Relaxed structures from a DFT study of Mg on Si's site at the 30° Shockley partial in Si (Fd-3m)

They can include metastable forms and reference structures, such as a clean host or a free molecule. Learned potentials proposed many of the starting structures, and made any amorphous part.

The defect in the dipole's cell (MgSi575, charge -1, net moment 1 μB), relaxed in r2SCAN:
576
Lattice="20.5541 -18.8822 0.9265 19.5229 18.8822 -0.7957 0 0 15.3992" pbc="T T T"
Si 11.985 6.642 -0.265
Si 11.993 9.02 -0.307
Si 27.566 9.825 -0.274
Si 25.379 6.678 -0.177
Si 25.359 9.025 -0.188
Si 14.232 9.805 -0.196
Si 14.258 12.173 -0.176
Si 16.551 3.529 -0.081
Si 23.226 3.531 -0.066
Si 16.499 5.885 -0.147
Si 23.171 5.884 -0.123
Si 18.724 6.666 -0.12
Si 18.705 9.023 -0.136
Si 20.929 9.808 -0.135
Si 20.938 12.164 -0.108
Si 16.499 12.952 -0.115
Si 23.156 12.953 -0.135
Si 23.192 15.308 -0.07
Si 21.019 2.74 -0.041
Si 16.557 15.312 -0.046
Si 18.799 16.106 -0.021
Si 12.38 -0.413 0.141
Si 18.92 -0.398 0.085
Si 25.561 -0.393 0.108
Si 14.552 0.385 0.071
Si 21.126 0.386 0.068
Si 12.424 -2.78 0.265
Si 25.762 -2.746 0.277
Si 28.089 -6.676 0.424
Si 10.288 -6.036 0.43
Si 10.285 -3.728 0.433
Si 8.048 -6.726 0.549
Si 30.359 -3.57 0.54
Si 30.347 -5.921 0.573
Si 5.877 -2.772 0.666
Si 32.6 -2.746 0.843
Si 5.952 -0.391 0.843
Si 3.788 0.41 0.932
Si 39.54 -0.407 1.053
Si 37.344 0.394 1.096
Si 4.062 2.764 1.158
Si 6.33 3.527 1.243
Si 32.787 -0.389 1.254
Si 6.375 5.891 1.322
Si 33.099 3.601 1.414
Si 33.125 5.94 1.465
Si 8.625 6.64 1.526
Si 30.891 2.856 1.619
Si 28.695 6.709 1.589
Si 28.686 9.049 1.619
Si 10.886 9.799 1.611
Si 9.186 -0.625 1.714
Si 10.95 2.691 1.683
Si 13.137 5.873 1.687
Si 26.488 5.919 1.749
Si 15.357 9.025 1.741
Si 24.25 9.806 1.747
Si 13.175 3.511 1.766
Si 26.529 3.575 1.796
Si 19.841 5.88 1.814
Si 15.367 6.664 1.763
Si 22.057 6.666 1.802
Si 22.035 9.019 1.787
Si 17.589 9.808 1.785
Si 17.606 12.168 1.812
Si 24.251 12.153 1.771
Si 19.835 12.954 1.826
Si 17.679 2.741 1.868
Si 24.339 2.747 1.864
Si 19.895 3.525 1.873
Si 19.887 15.311 1.896
Si 22.111 16.11 1.877
Si 15.599 -0.404 2.044
Si 22.232 -0.402 2.013
Si 28.778 -0.382 1.968
Si 11.246 0.365 2.038
Si 17.803 0.389 2.009
Si 24.418 0.388 1.99
Si 17.955 -16.119 2.079
Si 20.182 -15.322 2.068
Si 20.235 -12.964 2.144
Si 20.179 -3.539 2.122
Si 15.728 -2.757 2.13
Si 22.394 -2.755 2.132
Si 15.814 -12.163 2.193
Si 22.465 -12.18 2.166
Si 15.818 -9.813 2.223
Si 22.485 -9.821 2.199
Si 18.034 -9.03 2.19
Si 18.014 -6.677 2.181
Si 24.709 -6.68 2.233
Si 13.571 -5.908 2.239
Si 20.231 -5.893 2.175
Si 13.529 -3.555 2.191
Si 26.901 -3.532 2.244
Si 30.855 0.599 2.249
Si 11.385 -9.067 2.339
Si 24.717 -9.042 2.25
Si 26.941 -5.896 2.318
Si 9.17 -2.884 2.324
Si 29.125 -2.712 2.327
Si 29.201 -9.863 2.416
Si 11.375 -6.729 2.366
Si 31.468 -6.718 2.512
Si 6.941 -5.953 2.492
Si 6.96 -3.615 2.541
Si 33.705 -5.92 2.673
Si 33.752 -3.552 2.745
Si 7.256 0.365 2.693
Si 36.016 -2.78 2.817
Si 2.716 -0.404 2.848
Si 0.525 0.4 2.895
Si 36.278 -0.42 3.018
Si 34.108 0.377 3.094
Si 7.476 2.704 3.151
Si 34.19 2.759 3.286
Si 32.021 6.713 3.41
Si 9.747 3.428 3.54
Si 29.782 3.711 3.512
Si 9.753 5.818 3.485
Si 29.78 6.021 3.526
Si 11.993 6.629 3.594
Si 12 9.004 3.557
Si 27.578 9.816 3.57
Si 14.319 2.73 3.732
Si 27.642 2.765 3.706
Si 16.494 5.88 3.705
Si 23.175 5.888 3.727
Si 18.719 6.664 3.731
Si 25.38 6.696 3.676
Si 18.705 9.022 3.713
Si 25.36 9.041 3.666
Si 14.234 9.804 3.658
Si 20.928 9.809 3.715
Si 14.259 12.174 3.682
Si 20.944 12.167 3.74
Si 16.499 12.95 3.742
Si 23.164 12.958 3.71
Si 21.019 2.743 3.811
Si 16.543 3.522 3.773
Si 23.226 3.533 3.783
Si 16.553 15.31 3.815
Si 23.214 15.314 3.773
Si 18.791 16.106 3.835
Si 18.937 -0.398 3.937
Si 25.514 -0.399 3.94
Si 21.132 0.389 3.927
Si 27.691 0.391 3.873
Si 21.272 -16.115 3.986
Si 16.875 -15.318 4.029
Si 23.515 -15.321 4.016
Si 19.056 -2.752 4.036
Si 12.227 -0.431 4.048
Si 14.441 0.381 3.952
Si 16.912 -12.961 4.1
Si 23.574 -12.962 4.093
Si 19.132 -12.174 4.078
Si 19.144 -9.817 4.111
Si 21.367 -9.034 4.12
Si 21.351 -6.677 4.109
Si 16.902 -5.895 4.107
Si 23.577 -5.898 4.142
Si 16.849 -3.543 4.057
Si 23.525 -3.541 4.082
Si 12.417 -2.777 4.123
Si 25.745 -2.747 4.13
Si 25.817 -12.188 4.163
Si 12.505 -9.837 4.235
Si 25.843 -9.821 4.189
Si 14.71 -9.032 4.158
Si 14.692 -6.683 4.153
Si 28.085 -9.043 4.311
Si 28.094 -6.663 4.268
Si 10.244 -5.914 4.287
Si 10.226 -3.554 4.297
Si 30.339 -3.456 4.312
Si 8.044 -6.722 4.398
Si 30.335 -5.849 4.369
Si 5.918 -2.79 4.508
Si 6.131 -0.429 4.63
Si 32.629 -2.741 4.66
Si 3.925 0.394 4.735
Si 30.927 0.607 4.708
Si 39.499 -0.407 4.939
Si 32.985 -0.404 5
Si 37.309 0.396 4.993
Si 4.082 2.757 4.997
Si 6.345 3.52 5.076
Si 33.13 3.611 5.234
Si 6.384 5.888 5.163
Si 30.928 2.868 5.341
Si 33.136 5.949 5.309
Si 8.631 6.644 5.37
Si 10.877 9.837 5.443
Si 10.922 2.676 5.549
Si 13.132 5.852 5.544
Si 28.687 6.736 5.482
Si 28.682 9.069 5.49
Si 13.161 3.489 5.623
Si 26.537 3.553 5.63
Si 26.492 5.907 5.587
Si 15.362 6.654 5.615
Si 15.358 9.018 5.592
Si 22.033 9.021 5.637
Si 17.59 9.802 5.636
Si 24.244 9.817 5.596
Si 24.244 12.16 5.626
Si 28.987 -0.357 5.706
Si 17.682 2.743 5.717
Si 24.34 2.748 5.715
Si 19.896 3.529 5.723
Si 19.841 5.883 5.663
Si 22.056 6.668 5.65
Si 17.614 12.162 5.661
Si 19.842 12.953 5.674
Si 19.897 15.31 5.74
Si 22.124 16.11 5.719
Si 17.82 0.391 5.841
Si 17.953 -16.116 5.938
Si 20.18 -15.317 5.925
Si 15.627 -0.404 5.856
Si 22.241 -0.4 5.872
Si 24.436 0.393 5.857
Si 20.235 -12.96 5.997
Si 15.823 -12.155 6.039
Si 22.465 -12.172 6.018
Si 22.488 -9.812 6.049
Si 18.038 -9.025 6.042
Si 18.016 -6.673 6.035
Si 20.233 -5.89 6.028
Si 13.536 -3.557 6.041
Si 20.178 -3.536 5.975
Si 15.734 -2.757 5.975
Si 22.394 -2.753 5.988
Si 11.09 0.345 5.989
Si 15.822 -9.807 6.073
Si 24.722 -9.031 6.102
Si 24.719 -6.667 6.083
Si 13.576 -5.909 6.082
Si 26.922 -3.507 6.088
Si 11.386 -9.066 6.164
Si 11.379 -6.73 6.166
Si 26.954 -5.877 6.164
Si 29.161 -2.689 6.167
Si 29.203 -9.855 6.262
Si 31.446 -6.659 6.336
Si 6.934 -5.955 6.347
Si 9.144 -2.873 6.303
Si 6.943 -3.619 6.42
Si 33.694 -5.903 6.523
Si 33.734 -3.535 6.602
Si 2.781 -0.403 6.647
Si 7.09 0.394 6.647
Si 35.998 -2.769 6.672
Si 0.59 0.4 6.706
Si 36.18 -0.404 6.904
Si 9.14 -0.622 6.96
Si 33.983 0.42 6.991
Si 7.447 2.723 7.021
Si 34.163 2.784 7.143
Si 29.838 3.581 7.327
Si 9.745 5.826 7.337
Si 32.028 6.721 7.257
Si 9.731 3.439 7.395
Si 29.821 5.932 7.359
Si 11.986 6.639 7.433
Si 11.996 9.016 7.388
Si 27.564 9.832 7.424
Si 27.658 2.776 7.545
Si 25.372 6.695 7.508
Si 25.355 9.038 7.505
Si 14.233 9.805 7.502
Si 14.26 12.174 7.523
Si 27.849 0.425 7.624
Si 14.332 2.729 7.582
Si 16.55 3.529 7.622
Si 23.226 3.531 7.634
Si 16.499 5.885 7.556
Si 23.17 5.886 7.576
Si 18.724 6.668 7.583
Si 18.706 9.024 7.566
Si 20.928 9.809 7.567
Si 20.938 12.166 7.594
Si 16.502 12.951 7.584
Si 23.156 12.956 7.567
Si 23.192 15.311 7.632
Si 21.019 2.741 7.66
Si 16.561 15.31 7.655
Si 18.803 16.107 7.678
Si 21.288 -16.114 7.83
Si 12.377 -0.414 7.844
Si 18.92 -0.397 7.794
Si 25.638 -0.386 7.751
Si 14.549 0.384 7.776
Si 21.127 0.388 7.781
Si 16.864 -15.316 7.883
Si 23.528 -15.321 7.857
Si 23.581 -12.962 7.937
Si 19.132 -12.171 7.93
Si 16.847 -3.536 7.91
Si 23.542 -3.528 7.93
Si 19.057 -2.75 7.891
Si 16.91 -12.957 7.951
Si 25.823 -12.191 8.008
Si 19.148 -9.814 7.962
Si 25.847 -9.821 8.037
Si 14.708 -9.03 8.009
Si 21.372 -9.028 7.971
Si 14.685 -6.681 8.006
Si 21.361 -6.67 7.959
Si 16.897 -5.89 7.959
Si 23.588 -5.887 7.992
Si 12.423 -2.78 7.966
Si 25.768 -2.737 7.978
Si 12.494 -9.815 8.085
Si 28.093 -6.655 8.12
Si 10.288 -6.034 8.13
Si 10.284 -3.727 8.133
Si 28.086 -9.038 8.159
Si 8.046 -6.72 8.248
Si 30.33 -5.834 8.226
Si 30.329 -3.437 8.184
Si 5.877 -2.772 8.367
Si 32.608 -2.72 8.526
Si 5.95 -0.391 8.544
Si 3.785 0.411 8.634
Si 39.563 -0.407 8.751
Si 37.377 0.397 8.794
Si 32.874 -0.373 8.915
Si 4.062 2.765 8.858
Si 6.331 3.53 8.942
Si 6.376 5.894 9.021
Si 33.123 3.619 9.108
Si 33.139 5.956 9.162
Si 8.625 6.646 9.223
Si 30.903 2.925 9.28
Si 28.697 6.733 9.29
Si 28.686 9.067 9.319
Si 10.882 9.825 9.283
Si 9.183 -0.625 9.415
Si 10.949 2.691 9.383
Si 13.136 5.874 9.386
Si 26.492 5.935 9.416
Si 15.356 9.028 9.442
Si 24.251 9.805 9.447
Si 13.173 3.512 9.467
Si 26.534 3.595 9.454
Si 19.842 5.881 9.515
Si 15.366 6.666 9.464
Si 22.058 6.666 9.503
Si 22.036 9.019 9.487
Si 17.588 9.81 9.486
Si 17.605 12.169 9.514
Si 24.252 12.153 9.472
Si 19.834 12.955 9.528
Si 28.859 -0.348 9.606
Si 17.681 2.742 9.569
Si 24.355 2.748 9.558
Si 19.898 3.526 9.574
Si 19.885 15.312 9.597
Si 22.111 16.11 9.58
Si 15.599 -0.403 9.747
Si 22.296 -0.392 9.698
Si 11.243 0.365 9.739
Si 17.804 0.39 9.712
Si 24.512 0.393 9.682
Si 17.964 -16.115 9.781
Si 20.188 -15.317 9.769
Si 20.24 -12.96 9.844
Si 20.195 -3.529 9.825
Si 15.729 -2.756 9.832
Si 22.417 -2.746 9.841
Si 30.935 0.656 9.774
Si 15.825 -12.15 9.892
Si 22.47 -12.174 9.866
Si 15.826 -9.802 9.922
Si 22.491 -9.814 9.899
Si 18.042 -9.021 9.89
Si 18.023 -6.668 9.881
Si 24.72 -6.668 9.934
Si 13.572 -5.904 9.94
Si 20.241 -5.884 9.876
Si 13.53 -3.553 9.892
Si 26.922 -3.508 9.946
Si 11.388 -9.06 10.039
Si 24.723 -9.032 9.951
Si 26.952 -5.877 10.019
Si 9.169 -2.885 10.025
Si 29.201 -9.853 10.112
Si 11.377 -6.724 10.065
Si 29.143 -2.677 10.05
Si 31.456 -6.68 10.174
Si 6.941 -5.955 10.195
Si 6.96 -3.617 10.242
Si 33.7 -5.909 10.363
Si 33.743 -3.543 10.44
Si 7.253 0.365 10.394
Si 36.013 -2.776 10.511
Si 2.715 -0.404 10.554
Si 0.524 0.4 10.603
Si 36.31 -0.422 10.707
Si 34.149 0.377 10.789
Si 7.476 2.705 10.85
Si 34.191 2.758 10.989
Si 32.033 6.727 11.109
Si 9.746 3.431 11.238
Si 29.797 3.743 11.197
Si 9.752 5.822 11.182
Si 29.793 6.045 11.222
Si 11.993 9.021 11.242
Si 11.988 6.642 11.284
Si 27.581 9.812 11.278
Si 14.319 2.732 11.432
Si 27.638 2.855 11.369
Si 16.494 5.882 11.404
Si 23.181 5.885 11.424
Si 18.72 6.665 11.431
Si 25.39 6.682 11.368
Si 18.705 9.023 11.413
Si 25.365 9.03 11.361
Si 14.23 9.812 11.355
Si 20.928 9.809 11.415
Si 14.249 12.181 11.379
Si 20.943 12.166 11.441
Si 16.492 12.954 11.441
Si 23.165 12.954 11.413
Si 27.778 0.543 11.459
Si 21.03 2.743 11.507
Si 16.544 3.524 11.472
Si 23.237 3.531 11.48
Si 16.544 15.314 11.515
Si 23.213 15.311 11.475
Si 18.784 16.107 11.536
Si 18.961 -0.395 11.627
Si 21.166 0.389 11.61
Si 21.272 -16.115 11.688
Si 16.874 -15.315 11.727
Si 23.515 -15.321 11.717
Si 19.064 -2.748 11.735
Si 12.226 -0.431 11.748
Si 25.628 -0.363 11.651
Si 14.44 0.383 11.652
Si 16.916 -12.957 11.799
Si 23.574 -12.962 11.793
Si 19.136 -12.169 11.778
Si 19.149 -9.811 11.811
Si 21.374 -9.026 11.82
Si 21.364 -6.666 11.809
Si 16.907 -5.89 11.806
Si 23.592 -5.883 11.845
Si 16.856 -3.538 11.756
Si 23.567 -3.519 11.79
Si 12.417 -2.776 11.823
Si 25.817 -12.187 11.862
Si 12.513 -9.827 11.934
Si 25.845 -9.82 11.889
Si 14.717 -9.024 11.858
Si 14.697 -6.676 11.853
Si 25.801 -2.723 11.853
Si 28.085 -9.036 12.009
Si 28.099 -6.655 11.972
Si 10.245 -5.915 11.988
Si 10.226 -3.555 11.997
Si 8.045 -6.725 12.102
Si 30.344 -5.849 12.052
Si 30.341 -3.47 12.051
Si 31.004 0.668 12.145
Si 5.917 -2.791 12.209
Si 6.13 -0.429 12.332
Si 32.625 -2.74 12.359
Si 3.922 0.393 12.439
Si 39.486 -0.406 12.648
Si 32.981 -0.402 12.664
Si 37.291 0.393 12.705
Si 4.081 2.756 12.698
Si 6.344 3.519 12.776
Si 33.118 3.613 12.933
Si 6.384 5.887 12.862
Si 30.922 2.845 13.013
Si 33.138 5.95 13.01
Si 8.63 6.644 13.069
Si 10.877 9.836 13.139
Si 10.922 2.678 13.247
Si 13.127 5.863 13.239
Si 28.695 6.718 13.193
Si 28.687 9.055 13.197
Si 13.159 3.496 13.32
Si 26.541 3.553 13.341
Si 26.495 5.903 13.292
Si 15.36 6.658 13.313
Si 22.061 6.665 13.348
Si 15.354 9.021 13.289
Si 22.035 9.017 13.335
Si 17.588 9.804 13.335
Si 24.25 9.803 13.296
Si 24.247 12.15 13.325
Si 17.686 2.743 13.413
Si 24.346 2.748 13.415
Si 19.901 3.527 13.419
Si 19.844 5.881 13.361
Si 17.609 12.164 13.359
Si 19.838 12.953 13.373
Si 19.892 15.31 13.439
Si 22.12 16.109 13.419
Si 15.633 -0.403 13.55
Mg 29.116 -0.399 13.534
Si 17.829 0.391 13.53
Si 24.467 0.395 13.55
Si 17.945 -16.119 13.639
Si 20.174 -15.321 13.626
Si 22.266 -0.397 13.56
Si 20.23 -12.964 13.697
Si 15.824 -12.154 13.738
Si 22.46 -12.178 13.718
Si 22.483 -9.82 13.749
Si 18.04 -9.024 13.741
Si 18.019 -6.671 13.734
Si 20.236 -5.888 13.727
Si 13.536 -3.557 13.74
Si 20.187 -3.533 13.673
Si 15.734 -2.756 13.672
Si 22.405 -2.75 13.686
Si 11.091 0.347 13.688
Si 15.824 -9.805 13.773
Si 24.715 -9.044 13.802
Si 24.715 -6.684 13.784
Si 13.577 -5.91 13.782
Si 26.965 -3.527 13.817
Si 11.387 -9.069 13.865
Si 11.379 -6.732 13.867
Si 26.942 -5.888 13.869
Si 29.202 -9.855 13.96
Si 31.443 -6.666 14.035
Si 6.935 -5.958 14.049
Si 9.144 -2.874 14.003
Si 29.236 -2.873 13.995
Si 6.943 -3.621 14.12
Si 33.688 -5.903 14.226
Si 33.727 -3.534 14.303
Si 2.775 -0.404 14.349
Si 7.092 0.394 14.346
Si 35.987 -2.768 14.374
Si 0.581 0.398 14.411
Si 36.124 -0.4 14.61
Si 9.142 -0.622 14.658
Si 33.905 0.417 14.704
Si 7.447 2.723 14.72
Si 34.141 2.778 14.844
Si 29.824 3.502 15.041
Si 9.745 5.827 15.036
Si 32.018 6.706 14.957
Si 9.732 3.439 15.094
Si 29.823 5.874 15.065
Si 14.332 2.732 15.278
Si 27.618 2.764 15.284
Si 27.708 0.436 15.442
Si 21.283 -16.116 15.53
Si 16.848 -15.323 15.582
Si 23.524 -15.325 15.557
Si 23.577 -12.967 15.637
Si 19.125 -12.177 15.63
Si 16.845 -3.539 15.607
Si 23.54 -3.538 15.63
Si 19.054 -2.752 15.585
Si 16.902 -12.964 15.651
Si 25.82 -12.199 15.708
Si 19.143 -9.82 15.662
Si 25.842 -9.832 15.737
Si 14.704 -9.038 15.708
Si 21.367 -9.035 15.67
Si 14.683 -6.687 15.705
Si 21.355 -6.677 15.659
Si 16.894 -5.894 15.657
Si 23.58 -5.897 15.69
Si 12.489 -9.827 15.785
Si 28.081 -9.052 15.861
